Relaxed structures: monolayer GaSe on Tl(0001)

The learned potential PET-MAD placed the sheet on the contact. DFT then relaxed the sheet and the contact's outer planes.

The sheet on a slab of the contact (Ga28Se28Tl64), relaxed in r2SCAN+rVV10:
120
Lattice="-11.2507 -6.4956 0 3.7502 -12.9912 0 0 0 30.4725" pbc="T T F"
Tl -2.891 -16.51 7.21
Tl -6.407 -15.698 7.21
Tl -0.313 -14.074 7.21
Tl -3.828 -13.262 7.21
Tl -7.344 -12.45 7.21
Tl 2.266 -11.638 7.21
Tl -1.25 -10.826 7.21
Tl -4.766 -10.014 7.21
Tl -8.282 -9.202 7.21
Tl 1.328 -8.39 7.21
Tl -2.188 -7.578 7.21
Tl -5.704 -6.766 7.21
Tl -9.219 -5.954 7.21
Tl 0.391 -5.142 7.21
Tl -3.125 -4.33 7.21
Tl -0.547 -1.895 7.21
Tl -4.922 -17.051 9.932
Tl -2.344 -14.615 9.932
Tl -5.86 -13.803 9.932
Tl 0.234 -12.179 9.932
Tl -3.281 -11.367 9.932
Tl -6.797 -10.555 9.932
Tl 2.813 -9.743 9.932
Tl -0.703 -8.931 9.932
Tl -4.219 -8.12 9.932
Tl -7.735 -7.308 9.932
Tl 1.875 -6.496 9.932
Tl -1.641 -5.684 9.932
Tl -5.157 -4.872 9.932
Tl 0.938 -3.248 9.932
Tl -2.578 -2.436 9.932
Tl 0 0 9.932
Tl -2.891 -16.51 12.56
Tl -6.407 -15.698 12.56
Tl -0.313 -14.074 12.56
Tl -3.828 -13.262 12.56
Tl -7.344 -12.45 12.56
Tl 2.266 -11.638 12.56
Tl -1.25 -10.826 12.56
Tl -4.766 -10.014 12.56
Tl -8.282 -9.202 12.56
Tl 1.328 -8.39 12.56
Tl -2.188 -7.578 12.56
Tl -5.704 -6.766 12.56
Tl -9.219 -5.954 12.56
Tl 0.391 -5.142 12.56
Tl -3.125 -4.33 12.56
Tl -0.547 -1.895 12.56
Tl -7.339 -19.312 15.296
Tl -4.721 -16.909 15.278
Tl -8.255 -16.074 15.3
Tl -2.111 -14.537 15.312
Tl -5.649 -13.672 15.311
Tl -9.203 -12.85 15.31
Tl 0.424 -12.068 15.324
Tl -3.092 -11.296 15.32
Tl -6.641 -10.433 15.305
Tl -10.162 -9.593 15.304
Tl -0.535 -8.846 15.306
Tl -4.062 -8.062 15.283
Tl -7.588 -7.175 15.272
Tl -1.467 -5.61 15.295
Tl -4.96 -4.81 15.272
Tl -2.383 -2.337 15.31
Se -5.292 -17.249 18.609
Se -7.166 -13.996 18.58
Se -3.42 -13.997 18.581
Se 0.334 -13.998 18.581
Se 2.211 -10.753 18.58
Se -9.032 -10.746 18.585
Se -5.284 -10.746 18.584
Se -1.538 -10.746 18.575
Se -10.91 -7.505 18.595
Se -7.157 -7.5 18.616
Se -3.408 -7.492 18.604
Se 0.34 -7.495 18.58
Se -5.291 -4.249 18.612
Se -1.535 -4.247 18.593
Ga -7.174 -16.159 19.761
Ga -3.419 -16.152 19.773
Ga -9.037 -12.912 19.759
Ga -5.292 -12.913 19.758
Ga -1.542 -12.911 19.752
Ga 2.208 -12.916 19.758
Ga -7.157 -9.675 19.77
Ga -3.407 -9.667 19.761
Ga 0.337 -9.664 19.752
Ga -9.042 -6.424 19.778
Ga -5.282 -6.414 19.782
Ga -1.527 -6.413 19.768
Ga -3.409 -3.163 19.77
Ga 0.344 -3.175 19.768
Ga -7.167 -16.156 22.193
Ga -3.413 -16.154 22.203
Ga -9.036 -12.909 22.192
Ga -5.288 -12.909 22.191
Ga -1.538 -12.909 22.186
Ga 2.211 -12.911 22.191
Ga -7.16 -9.667 22.202
Ga -3.409 -9.664 22.193
Ga 0.339 -9.661 22.185
Ga -9.039 -6.418 22.207
Ga -5.283 -6.415 22.211
Ga -1.531 -6.414 22.199
Ga -3.409 -3.165 22.201
Ga 0.341 -3.17 22.2
Se -1.533 -10.745 23.349
Se 2.21 -10.746 23.349
Se -5.292 -17.238 23.356
Se -7.162 -13.991 23.353
Se -3.412 -13.986 23.354
Se 0.335 -13.988 23.353
Se -9.036 -10.748 23.36
Se -5.282 -10.747 23.356
Se -10.918 -7.499 23.359
Se -7.162 -7.501 23.362
Se -3.405 -7.501 23.359
Se 0.343 -7.5 23.354
Se -5.287 -4.245 23.361
Se -1.535 -4.25 23.36

The sheet on a slab of the contact (Ga28Se28Tl80), relaxed in r2SCAN+rVV10:
136
Lattice="-11.2507 -6.4956 0 3.7502 -12.9912 0 0 0 33.3039" pbc="T T F"
Tl -4.922 -17.051 7.312
Tl -2.344 -14.615 7.312
Tl -5.86 -13.803 7.312
Tl 0.234 -12.179 7.312
Tl -3.281 -11.367 7.312
Tl -6.797 -10.555 7.312
Tl 2.813 -9.743 7.312
Tl -0.703 -8.931 7.312
Tl -4.219 -8.12 7.312
Tl -7.735 -7.308 7.312
Tl 1.875 -6.496 7.312
Tl -1.641 -5.684 7.312
Tl -5.157 -4.872 7.312
Tl 0.938 -3.248 7.312
Tl -2.578 -2.436 7.312
Tl 0 0 7.312
Tl -2.891 -16.51 10.034
Tl -6.407 -15.698 10.034
Tl -0.313 -14.074 10.034
Tl -3.828 -13.262 10.034
Tl -7.344 -12.45 10.034
Tl 2.266 -11.638 10.034
Tl -1.25 -10.826 10.034
Tl -4.766 -10.014 10.034
Tl -8.282 -9.202 10.034
Tl 1.328 -8.39 10.034
Tl -2.188 -7.578 10.034
Tl -5.704 -6.766 10.034
Tl -9.219 -5.954 10.034
Tl 0.391 -5.142 10.034
Tl -3.125 -4.33 10.034
Tl -0.547 -1.895 10.034
Tl -4.922 -17.051 12.693
Tl -2.344 -14.615 12.693
Tl -5.86 -13.803 12.693
Tl 0.234 -12.179 12.693
Tl -3.281 -11.367 12.693
Tl -6.797 -10.555 12.693
Tl 2.813 -9.743 12.693
Tl -0.703 -8.931 12.693
Tl -4.219 -8.12 12.693
Tl -7.735 -7.308 12.693
Tl 1.875 -6.496 12.693
Tl -1.641 -5.684 12.693
Tl -5.157 -4.872 12.693
Tl 0.938 -3.248 12.693
Tl -2.578 -2.436 12.693
Tl 0 0 12.693
Tl -2.891 -16.51 15.369
Tl -6.407 -15.698 15.369
Tl -0.313 -14.074 15.369
Tl -3.828 -13.262 15.369
Tl -7.344 -12.45 15.369
Tl 2.266 -11.638 15.369
Tl -1.25 -10.826 15.369
Tl -4.766 -10.014 15.369
Tl -8.282 -9.202 15.369
Tl 1.328 -8.39 15.369
Tl -2.188 -7.578 15.369
Tl -5.704 -6.766 15.369
Tl -9.219 -5.954 15.369
Tl 0.391 -5.142 15.369
Tl -3.125 -4.33 15.369
Tl -0.547 -1.895 15.369
Tl -7.383 -19.333 18.106
Tl -4.776 -16.926 18.087
Tl -8.3 -16.088 18.113
Tl -2.165 -14.532 18.123
Tl -5.693 -13.68 18.126
Tl -9.243 -12.86 18.122
Tl 0.38 -12.062 18.142
Tl -3.129 -11.287 18.14
Tl -6.674 -10.441 18.121
Tl -10.197 -9.607 18.116
Tl -0.575 -8.831 18.122
Tl -4.097 -8.05 18.094
Tl -7.626 -7.189 18.08
Tl -1.509 -5.592 18.108
Tl -5.01 -4.799 18.083
Tl -2.431 -2.329 18.121
Se -7.163 -13.994 21.337
Se -3.416 -13.993 21.338
Se 0.335 -13.994 21.337
Se -9.03 -10.744 21.342
Se -5.281 -10.743 21.34
Se -1.536 -10.743 21.331
Se 2.212 -10.75 21.337
Se 0.341 -7.493 21.336
Se -5.289 -17.246 21.366
Se -10.909 -7.501 21.351
Se -7.156 -7.497 21.371
Se -3.408 -7.49 21.359
Se -5.289 -4.246 21.369
Se -1.535 -4.245 21.35
Ga -7.172 -16.155 22.521
Ga -3.417 -16.148 22.532
Ga -9.034 -12.91 22.518
Ga -5.289 -12.909 22.517
Ga -1.539 -12.907 22.514
Ga 2.21 -12.913 22.519
Ga -7.154 -9.671 22.528
Ga -3.404 -9.664 22.521
Ga 0.339 -9.661 22.512
Ga -9.04 -6.421 22.537
Ga -5.28 -6.412 22.541
Ga -1.526 -6.411 22.527
Ga -3.407 -3.159 22.529
Ga 0.346 -3.172 22.526
Ga -1.537 -12.907 24.949
Ga 0.339 -9.66 24.947
Ga -7.166 -16.154 24.954
Ga -3.413 -16.152 24.964
Ga -9.036 -12.907 24.953
Ga -5.286 -12.906 24.952
Ga 2.211 -12.909 24.953
Ga -7.159 -9.664 24.962
Ga -3.408 -9.662 24.955
Ga -9.04 -6.415 24.968
Ga -5.284 -6.414 24.972
Ga -1.532 -6.414 24.96
Ga -3.409 -3.164 24.962
Ga 0.34 -3.167 24.96
Se -5.291 -17.236 26.116
Se -7.161 -13.989 26.112
Se -3.411 -13.985 26.114
Se 0.336 -13.988 26.114
Se -9.036 -10.746 26.118
Se -5.283 -10.745 26.117
Se -1.532 -10.744 26.111
Se 2.211 -10.743 26.111
Se -10.918 -7.497 26.119
Se -7.163 -7.499 26.123
Se -3.405 -7.499 26.12
Se 0.344 -7.498 26.114
Se -5.286 -4.244 26.121
Se -1.535 -4.249 26.119
